Relaxed structures: Sb(0001) on Ga2O3(100) (β-gallia structure)

The metal film is strained to fit the substrate, and the learned potential PET-MAD placed it. DFT then relaxed the substrate's upper half and the film's two nearest planes, with the rest of the film rigid.

The strained film alone (54 Sb atoms), relaxed in r2SCAN+rVV10:
54
Lattice="-12.129 0 0 -6.0645 -11.5884 0 0 0 33.653" pbc="T T F"
Sb -15.988 -8.619 18.771
Sb -11.993 -8.602 18.768
Sb -7.968 -8.627 18.783
Sb -14.022 -4.746 18.785
Sb -9.938 -4.737 18.778
Sb -5.927 -4.709 18.76
Sb -11.99 -0.858 18.763
Sb -7.954 -0.88 18.786
Sb -3.881 -0.872 18.78
Sb -16.031 -11.137 20.326
Sb -11.982 -11.136 20.31
Sb -7.934 -11.141 20.341
Sb -13.997 -7.273 20.329
Sb -9.969 -7.272 20.316
Sb -5.912 -7.271 20.265
Sb -11.979 -3.404 20.301
Sb -7.934 -3.407 20.346
Sb -3.903 -3.406 20.331
Sb -13.997 -9.577 22.799
Sb -9.954 -9.577 22.799
Sb -5.911 -9.577 22.799
Sb -11.975 -5.714 22.799
Sb -7.932 -5.714 22.799
Sb -3.889 -5.714 22.799
Sb -9.954 -1.852 22.799
Sb -5.911 -1.852 22.799
Sb -1.868 -1.852 22.799
Sb -16.018 -8.29 24.309
Sb -11.975 -8.29 24.309
Sb -7.932 -8.29 24.309
Sb -13.997 -4.427 24.309
Sb -9.954 -4.427 24.309
Sb -5.911 -4.427 24.309
Sb -11.975 -0.564 24.309
Sb -7.932 -0.564 24.309
Sb -3.889 -0.564 24.309
Sb -16.018 -10.865 26.581
Sb -11.975 -10.865 26.581
Sb -7.932 -10.865 26.581
Sb -13.997 -7.002 26.581
Sb -9.954 -7.002 26.581
Sb -5.911 -7.002 26.581
Sb -11.975 -3.139 26.581
Sb -7.932 -3.139 26.581
Sb -3.889 -3.139 26.581
Sb -13.997 -9.577 28.091
Sb -9.954 -9.577 28.091
Sb -5.911 -9.577 28.091
Sb -11.975 -5.714 28.091
Sb -7.932 -5.714 28.091
Sb -3.889 -5.714 28.091
Sb -9.954 -1.852 28.091
Sb -5.911 -1.852 28.091
Sb -1.868 -1.852 28.091

The substrate's slab alone (64 Ga and 96 O atoms), relaxed in r2SCAN+rVV10:
160
Lattice="-12.129 0 0 -6.0645 -11.5884 0 0 0 33.653" pbc="T T F"
O -15.16 -8.475 5.521
O -12.127 -8.475 5.521
O -9.095 -8.475 5.521
O -6.063 -8.475 5.521
O -15.162 -5.966 5.5
O -12.13 -5.966 5.5
O -9.098 -5.966 5.5
O -6.066 -5.966 5.5
O -12.127 -2.681 5.521
O -9.095 -2.681 5.521
O -6.063 -2.681 5.521
O -3.031 -2.681 5.521
O -12.13 -0.172 5.5
O -9.098 -0.172 5.5
O -6.066 -0.172 5.5
O -3.034 -0.172 5.5
Ga -13.646 -7.218 5.765
Ga -10.614 -7.218 5.765
Ga -7.581 -7.218 5.765
Ga -4.549 -7.218 5.765
Ga -10.614 -1.424 5.765
Ga -7.582 -1.424 5.765
Ga -4.549 -1.424 5.765
Ga -1.517 -1.424 5.765
Ga -15.16 -10.123 6.404
Ga -12.128 -10.123 6.404
Ga -9.096 -10.123 6.404
Ga -6.063 -10.123 6.404
Ga -12.128 -4.329 6.404
Ga -9.096 -4.329 6.404
Ga -6.063 -4.329 6.404
Ga -3.031 -4.329 6.404
O -16.677 -10.132 7.475
O -13.644 -10.132 7.475
O -10.612 -10.132 7.475
O -7.58 -10.132 7.475
O -13.644 -4.338 7.475
O -10.612 -4.338 7.475
O -7.58 -4.338 7.475
O -4.548 -4.338 7.475
O -13.644 -7.186 7.658
O -10.612 -7.186 7.658
O -7.58 -7.186 7.658
O -4.548 -7.186 7.658
O -10.612 -1.391 7.658
O -7.58 -1.391 7.658
O -4.548 -1.391 7.658
O -1.515 -1.391 7.658
Ga -15.161 -7.222 8.669
Ga -12.128 -7.222 8.669
Ga -9.096 -7.222 8.669
Ga -6.064 -7.222 8.669
Ga -12.128 -1.428 8.669
Ga -9.096 -1.428 8.669
Ga -6.064 -1.428 8.669
Ga -3.031 -1.428 8.669
Ga -16.677 -10.033 9.451
Ga -13.645 -10.033 9.451
Ga -10.613 -10.033 9.451
Ga -7.581 -10.033 9.451
O -15.161 -8.825 9.529
O -12.129 -8.825 9.529
O -9.097 -8.825 9.529
O -6.064 -8.825 9.529
Ga -13.645 -4.239 9.451
Ga -10.613 -4.239 9.451
Ga -7.581 -4.239 9.451
Ga -4.548 -4.239 9.451
O -12.129 -3.031 9.529
O -9.097 -3.031 9.529
O -6.064 -3.031 9.529
O -3.032 -3.031 9.529
O -15.161 -11.43 9.618
O -12.129 -11.43 9.618
O -9.097 -11.43 9.618
O -6.064 -11.43 9.618
O -12.129 -5.636 9.618
O -9.097 -5.636 9.618
O -6.064 -5.636 9.618
O -3.032 -5.636 9.618
O -16.679 -10.258 11.445
O -13.646 -10.258 11.445
O -10.614 -10.258 11.445
O -7.582 -10.258 11.445
O -13.646 -4.464 11.445
O -10.614 -4.464 11.445
O -7.582 -4.464 11.445
O -4.55 -4.464 11.445
O -13.647 -7.041 11.51
O -10.615 -7.041 11.51
O -7.582 -7.041 11.51
O -4.55 -7.041 11.51
O -10.615 -1.247 11.51
O -7.582 -1.247 11.51
O -4.55 -1.247 11.51
O -1.518 -1.247 11.51
Ga -15.163 -5.84 11.637
Ga -12.131 -5.84 11.637
Ga -9.099 -5.84 11.637
Ga -6.066 -5.84 11.637
Ga -12.131 -0.046 11.637
Ga -9.099 -0.046 11.637
Ga -6.066 -0.046 11.637
Ga -3.034 -0.046 11.637
Ga -13.646 -8.65 12.362
Ga -10.614 -8.65 12.362
Ga -7.582 -8.65 12.362
Ga -4.55 -8.65 12.362
Ga -10.614 -2.856 12.362
Ga -7.582 -2.856 12.362
Ga -4.549 -2.856 12.362
Ga -1.517 -2.856 12.362
O -15.162 -8.686 13.379
O -12.13 -8.686 13.379
O -9.098 -8.686 13.379
O -6.066 -8.686 13.379
O -12.13 -2.892 13.379
O -9.098 -2.892 13.379
O -6.066 -2.892 13.379
O -3.034 -2.892 13.379
O -15.164 -11.544 13.585
O -12.132 -11.544 13.585
O -9.1 -11.544 13.585
O -6.067 -11.544 13.585
O -12.132 -5.75 13.585
O -9.1 -5.75 13.585
O -6.067 -5.75 13.585
O -3.035 -5.75 13.585
Ga -16.681 -11.556 14.648
Ga -13.648 -11.556 14.648
Ga -10.616 -11.556 14.648
Ga -7.584 -11.556 14.648
Ga -13.648 -5.762 14.648
Ga -10.616 -5.762 14.648
Ga -7.584 -5.762 14.648
Ga -4.551 -5.762 14.648
Ga -15.164 -8.667 15.269
Ga -12.131 -8.667 15.269
Ga -9.099 -8.667 15.269
Ga -6.067 -8.667 15.269
Ga -12.131 -2.872 15.269
Ga -9.099 -2.872 15.269
Ga -6.067 -2.872 15.269
Ga -3.035 -2.872 15.269
O -16.68 -9.917 15.533
O -13.648 -9.917 15.533
O -10.615 -9.917 15.533
O -7.583 -9.917 15.533
O -13.648 -7.411 15.514
O -10.615 -7.411 15.514
O -7.583 -7.411 15.514
O -4.551 -7.411 15.514
O -13.648 -4.123 15.533
O -10.615 -4.123 15.533
O -7.583 -4.123 15.533
O -4.551 -4.123 15.533
O -10.615 -1.617 15.514
O -7.583 -1.617 15.514
O -4.551 -1.617 15.514
O -1.519 -1.617 15.514

The strained film alone (54 Sb atoms), relaxed in r2SCAN+rVV10:
54
Lattice="-12.129 0 0 -6.0645 -11.5884 0 0 0 33.653" pbc="T T F"
Sb -15.987 -8.762 17.609
Sb -11.944 -8.762 17.609
Sb -7.901 -8.762 17.609
Sb -13.966 -4.899 17.609
Sb -9.923 -4.899 17.609
Sb -5.88 -4.899 17.609
Sb -11.944 -1.037 17.609
Sb -7.901 -1.037 17.609
Sb -3.858 -1.037 17.609
Sb -15.985 -11.296 19.146
Sb -11.941 -11.296 19.146
Sb -7.898 -11.296 19.146
Sb -13.963 -7.433 19.146
Sb -9.92 -7.433 19.146
Sb -5.877 -7.433 19.146
Sb -11.941 -3.57 19.146
Sb -7.898 -3.57 19.146
Sb -3.855 -3.57 19.146
Sb -13.958 -9.761 21.571
Sb -9.915 -9.761 21.571
Sb -5.872 -9.761 21.571
Sb -11.937 -5.898 21.571
Sb -7.894 -5.898 21.571
Sb -3.851 -5.898 21.571
Sb -9.915 -2.036 21.571
Sb -5.872 -2.036 21.571
Sb -1.829 -2.036 21.571
Sb -15.98 -8.474 23.081
Sb -11.937 -8.474 23.081
Sb -7.894 -8.474 23.081
Sb -13.958 -4.611 23.081
Sb -9.915 -4.611 23.081
Sb -5.872 -4.611 23.081
Sb -11.937 -0.748 23.081
Sb -7.894 -0.748 23.081
Sb -3.851 -0.748 23.081
Sb -15.98 -11.049 25.352
Sb -11.937 -11.049 25.352
Sb -7.894 -11.049 25.352
Sb -13.958 -7.186 25.352
Sb -9.915 -7.186 25.352
Sb -5.872 -7.186 25.352
Sb -11.937 -3.323 25.352
Sb -7.894 -3.323 25.352
Sb -3.851 -3.323 25.352
Sb -13.958 -9.761 26.862
Sb -9.915 -9.761 26.862
Sb -5.872 -9.761 26.862
Sb -11.937 -5.898 26.862
Sb -7.894 -5.898 26.862
Sb -3.851 -5.898 26.862
Sb -9.915 -2.036 26.862
Sb -5.872 -2.036 26.862
Sb -1.829 -2.036 26.862
